Relaxed structures from a DFT study of the aqueous equilibrium [Ru(H2O)6]³⁺ + C5H5N ⇌ [Ru(C5H5N)(H2O)5]³⁺ + H2O; ligand, in any protonation state: pyridine

They can include metastable forms and fragments. Learned potentials proposed many of the starting structures.

A dissolved species (5 C, 15 H, 1 N, 5 O and 1 Ru atoms, charge +3, doublet), relaxed in B3LYP-D4 in a continuum of water:
27
pbc="F F F"
Ru 0.735 0.525 -0.739
C -1.404 -1.361 0.09
C -2.336 -1.985 0.911
C -2.476 -1.553 2.231
C -1.67 -0.507 2.685
C -0.757 0.072 1.811
N -0.629 -0.346 0.533
H -1.267 -1.672 -0.946
H -2.94 -2.799 0.507
H -3.203 -2.024 2.896
H -1.739 -0.134 3.707
H -0.108 0.887 2.133
O -0.599 0.537 -2.288
O 2.126 1.448 -2.068
O 0.141 2.408 -0.264
O 1.366 -1.312 -1.323
O 2.125 0.537 0.753
H -1.548 0.642 -2.09
H -0.396 1.14 -3.027
H 2.119 1.087 -2.972
H 3.056 1.423 -1.782
H 0.62 3.132 -0.706
H -0.031 2.682 0.655
H 2.127 -1.333 -1.932
H 1.498 -2.01 -0.655
H 2.146 -0.197 1.394
H 3.046 0.712 0.487

A dissolved species (5 C, 15 H, 1 N, 5 O and 1 Ru atoms, charge +3, doublet), relaxed in B3LYP-D4 in a continuum of water:
27
pbc="F F F"
Ru 1.016 0.589 0.064
C -0.888 -1.499 -0.866
C -2.084 -2.198 -0.974
C -3.19 -1.771 -0.237
C -3.059 -0.652 0.589
C -1.834 0 0.653
N -0.767 -0.418 -0.064
H -0.005 -1.801 -1.43
H -2.135 -3.066 -1.632
H -4.141 -2.303 -0.304
H -3.893 -0.28 1.185
H -1.689 0.876 1.287
O 1.225 0.393 -1.977
O 2.842 1.653 0.128
O 2.033 -1.15 0.34
O 0.892 0.846 2.11
O 0.096 2.382 -0.211
H 1.751 0.884 2.568
H 0.068 2.997 0.544
H 3.626 1.151 -0.157
H 1.999 0.851 -2.353
H 2.103 -1.776 -0.404
H 0.337 0.229 2.622
H 0.461 0.636 -2.532
H -0.76 2.435 -0.674
H 3.079 2.069 0.976
H 2.915 -1.077 0.749

A dissolved species (5 C, 15 H, 1 N, 5 O and 1 Ru atoms, charge +3, doublet), relaxed in B3LYP-D4 in a continuum of water:
27
pbc="F F F"
Ru 0.419 -0.323 -1.052
C 0.448 0.929 1.647
C -0.022 1.304 2.899
C -1.31 0.927 3.284
C -2.088 0.183 2.394
C -1.56 -0.155 1.155
N -0.311 0.212 0.789
H 1.45 1.202 1.316
H 0.625 1.886 3.557
H -1.702 1.208 4.264
H -3.1 -0.136 2.647
H -2.137 -0.731 0.431
O -1.357 0.118 -2.013
O 2.22 -0.787 -0.156
O 1.209 -0.929 -2.916
O 1.075 1.567 -1.397
O -0.196 -2.243 -0.807
H -0.93 -2.565 -1.363
H 2.867 -1.221 -0.742
H 0.615 -0.891 -3.687
H -1.268 0.336 -2.959
H 1.203 1.821 -2.33
H -0.295 -2.632 0.081
H 1.836 1.905 -0.89
H -1.909 0.823 -1.626
H 2.184 -1.321 0.659
H 2.034 -0.487 -3.185

A dissolved species (5 C, 15 H, 1 N, 5 O and 1 Ru atoms, charge +3, doublet), relaxed in B3LYP-D4 in a continuum of water:
27
pbc="F F F"
Ru -1.057 -0.397 -0.028
C 1.879 -0.538 0.29
C 3.188 -0.084 0.366
C 3.445 1.28 0.2
C 2.375 2.148 -0.032
C 1.087 1.632 -0.087
N 0.85 0.311 0.069
H 1.632 -1.593 0.41
H 3.992 -0.798 0.55
H 4.467 1.662 0.251
H 2.527 3.219 -0.168
H 0.222 2.272 -0.261
O -1.773 1.298 0.972
O -3.002 -1.138 -0.116
O -0.784 -1.366 1.732
O -0.361 -2.092 -1.033
O -1.32 0.584 -1.784
H -2.731 1.286 1.15
H -1.35 1.478 1.831
H -3.736 -0.498 -0.122
H -3.207 -1.816 -0.784
H -0.624 -2.327 1.707
H -1.41 -1.179 2.455
H -1.053 -2.744 -1.245
H 0.098 -1.909 -1.872
H -2.033 1.246 -1.839
H -1.321 0.066 -2.61

A dissolved species (5 C, 15 H, 1 N, 5 O and 1 Ru atoms, charge +3, doublet), relaxed in B3LYP-D4 in a continuum of water:
27
pbc="F F F"
Ru 0.79 -0.189 0.855
C -0.521 -0.606 -1.789
C -1.414 -0.396 -2.833
C -2.362 0.623 -2.724
C -2.382 1.402 -1.566
C -1.458 1.142 -0.561
N -0.543 0.153 -0.671
H 0.229 -1.395 -1.84
H -1.357 -1.033 -3.718
H -3.075 0.807 -3.53
H -3.101 2.211 -1.431
H -1.44 1.731 0.358
O 0.5 -2.212 0.582
O -0.693 -0.19 2.24
O 2.348 -0.214 -0.448
O 2.2 -0.54 2.396
O 1.116 1.818 1.208
H -0.421 -2.52 0.501
H 0.927 -2.784 1.246
H -0.698 0.523 2.903
H -1.616 -0.379 1.988
H 3.235 -0.091 -0.063
H 2.408 -0.93 -1.107
H 2.215 -1.446 2.753
H 2.127 0.051 3.167
H 1.016 2.435 0.46
H 1.972 2.031 1.623

A dissolved species (5 C, 15 H, 1 N, 5 O and 1 Ru atoms, charge +3, doublet), relaxed in B3LYP-D4 in a continuum of water:
27
pbc="F F F"
Ru 1.008 0.63 -0.191
C -1.713 -0.366 -0.771
C -2.888 -1.083 -0.591
C -3.033 -1.873 0.553
C -1.989 -1.921 1.48
C -0.836 -1.188 1.236
N -0.705 -0.422 0.129
H -1.558 0.264 -1.648
H -3.675 -1.015 -1.342
H -3.949 -2.444 0.719
H -2.057 -2.523 2.387
H 0.003 -1.198 1.932
O 2.756 1.719 -0.51
O 2.251 -0.932 0.419
O 0.957 1.376 1.7
O -0.114 2.241 -0.9
O 1.093 -0.089 -2.092
H 2.828 2.234 -1.333
H 3.599 1.246 -0.39
H 2.288 -1.085 1.38
H 2.043 -1.797 0.022
H 1.279 0.818 2.432
H 0.138 1.812 1.999
H 0.42 3.029 -1.11
H -0.824 2.552 -0.31
H 1.942 -0.458 -2.396
H 0.738 0.475 -2.804

A dissolved species (5 C, 15 H, 1 N, 5 O and 1 Ru atoms, charge +3, doublet), relaxed in B3LYP-D4 in a continuum of water:
27
pbc="F F F"
Ru -0.795 0.659 -0.553
C 1.913 -0.335 0.093
C 2.888 -1.111 0.705
C 2.501 -2.078 1.635
C 1.143 -2.239 1.921
C 0.216 -1.437 1.269
N 0.6 -0.502 0.371
H 2.168 0.433 -0.637
H 3.936 -0.95 0.45
H 3.249 -2.7 2.133
H 0.794 -2.98 2.642
H -0.853 -1.529 1.458
O 0.478 2.318 -0.477
O -1.59 1.133 1.253
O -2.07 -0.991 -0.659
O -0.021 0.209 -2.376
O -2.241 1.818 -1.509
H 0.099 3.137 -0.842
H -2.127 2.785 -1.531
H 0.766 0.704 -2.671
H -1.731 -1.728 -1.198
H -2.363 0.628 1.563
H 0.112 -0.729 -2.603
H -3.172 1.645 -1.281
H -1.744 2.076 1.446
H 0.796 2.549 0.415
H -2.952 -0.784 -1.017

A dissolved species (5 C, 15 H, 1 N, 5 O and 1 Ru atoms, charge +3, doublet), relaxed in B3LYP-D4 in a continuum of water:
27
pbc="F F F"
Ru -1.141 -0.113 0.159
C 1.367 0.906 -1.015
C 2.732 1.013 -1.244
C 3.604 0.155 -0.569
C 3.077 -0.783 0.322
C 1.703 -0.834 0.514
N 0.866 -0.003 -0.149
H 0.653 1.555 -1.522
H 3.097 1.763 -1.948
H 4.681 0.218 -0.735
H 3.719 -1.473 0.871
H 1.248 -1.546 1.201
O -3.198 -0.218 0.451
O -1.138 -2.116 -0.181
O -0.822 -0.513 2.189
O -1.182 1.888 0.519
O -1.463 0.208 -1.883
H -3.756 0.395 -0.06
H -3.544 -0.234 1.361
H -0.773 -2.695 0.514
H -0.811 -2.438 -1.041
H -0.32 0.172 2.667
H -1.636 -0.653 2.706
H -1.478 2.177 1.401
H -1.598 2.469 -0.143
H -2.112 -0.403 -2.276
H -1.776 1.103 -2.108

A dissolved species (5 C, 15 H, 1 N, 5 O and 1 Ru atoms, charge +3, doublet), relaxed in B3LYP-D4 in a continuum of water:
27
pbc="F F F"
Ru -1.104 -0.368 0.014
C 1.863 -0.521 0.35
C 3.179 -0.076 0.388
C 3.448 1.274 0.152
C 2.381 2.134 -0.114
C 1.089 1.623 -0.137
N 0.835 0.315 0.092
H 1.619 -1.57 0.524
H 3.976 -0.79 0.6
H 4.473 1.649 0.176
H 2.536 3.197 -0.304
H 0.231 2.265 -0.34
O -1.82 1.242 1.056
O -3.116 -1.07 -0.034
O -0.924 -1.387 1.763
O -0.472 -2.002 -1.038
O -1.379 0.65 -1.72
H -2.684 1.118 1.489
H -1.24 1.681 1.705
H -3.776 -0.41 -0.31
H -3.275 -1.852 -0.591
H -0.195 -2.022 1.891
H -1.739 -1.804 2.098
H -1.169 -2.55 -1.442
H 0.226 -1.887 -1.709
H -2.257 0.582 -2.138
H -0.708 0.581 -2.424

A dissolved species (5 C, 15 H, 1 N, 5 O and 1 Ru atoms, charge +3, doublet), relaxed in B3LYP-D4 in a continuum of water:
27
pbc="F F F"
Ru -1.063 -0.466 -0.088
C 1.875 -0.529 0.328
C 3.178 -0.06 0.448
C 3.43 1.301 0.265
C 2.361 2.148 -0.034
C 1.083 1.612 -0.139
N 0.844 0.295 0.038
H 1.64 -1.585 0.466
H 3.977 -0.764 0.683
H 4.444 1.696 0.355
H 2.503 3.218 -0.185
H 0.224 2.246 -0.366
O -1.777 1.139 0.956
O -3.043 -1.258 -0.127
O -0.769 -1.474 1.648
O -0.421 -2.108 -1.125
O -1.422 0.466 -1.856
H -2.687 1.055 1.294
H -1.239 1.515 1.676
H -3.739 -0.585 -0.232
H -3.225 -1.932 -0.805
H -1.527 -1.984 1.988
H -0.354 -1.017 2.402
H -1.106 -2.625 -1.588
H 0.322 -2.004 -1.748
H -1.219 1.41 -1.984
H -2.288 0.289 -2.269

A dissolved species with 12 outer waters (5 C, 39 H, 1 N, 17 O and 1 Ru atoms, charge +3, doublet), relaxed in B3LYP-D4 in a continuum of water:
63
pbc="F F F"
Ru 0.539 0.092 -0.063
C 3.335 -0.882 0.111
C 4.718 -0.827 0.241
C 5.338 0.417 0.377
C 4.547 1.568 0.382
C 3.169 1.44 0.253
N 2.578 0.235 0.116
H 2.81 -1.829 0.001
H 5.293 -1.754 0.235
H 6.423 0.488 0.48
H 4.985 2.561 0.488
H 2.512 2.309 0.257
O 0.28 1.588 1.36
O -1.523 -0.147 -0.229
O 0.515 -1.314 1.377
O 0.832 -1.389 -1.53
O 0.584 1.526 -1.486
H -0.667 1.672 1.674
H 0.785 1.386 2.198
H -2.127 0.644 -0.312
H -1.786 -0.84 -0.885
H 0.535 -2.293 1.115
H -0.141 -1.159 2.113
H -0.034 -1.808 -1.783
H 1.194 -0.98 -2.353
H -0.072 2.288 -1.518
H 0.911 1.264 -2.38
O -1.081 -0.583 3.365
H -1.663 -1.18 3.859
H -1.644 0.157 3.034
O -1.126 3.512 -1.494
H -0.798 4.264 -0.976
H -1.328 3.871 -2.4
O -1.667 -2.266 -1.869
H -1.834 -3.105 -1.363
H -2.111 -2.358 -2.725
O 1.664 0.224 -3.576
H 2.612 0.356 -3.739
H 1.259 0.143 -4.454
O -3.039 2.022 -0.285
H -2.451 2.665 -0.756
H -3.884 2.015 -0.758
O -2.2 1.698 2.321
H -2.342 2.465 2.926
H -2.713 1.874 1.503
O -1.691 4.472 -3.956
H -1.021 4.241 -4.619
H -2.522 4.122 -4.316
O -1.9 -4.452 -0.312
H -1.934 -5.343 -0.746
H -2.63 -4.439 0.327
O -1.866 -6.858 -1.575
H -2.724 -7.144 -1.928
H -1.586 -7.586 -0.998
O 0.555 -3.83 0.743
H -0.323 -4.088 0.366
H 1.192 -3.978 0.028
O -2.478 3.765 4.095
H -2.141 4.613 3.764
H -3.392 3.954 4.359
O 1.349 0.798 3.676
H 1.378 1.459 4.385
H 0.545 0.265 3.853
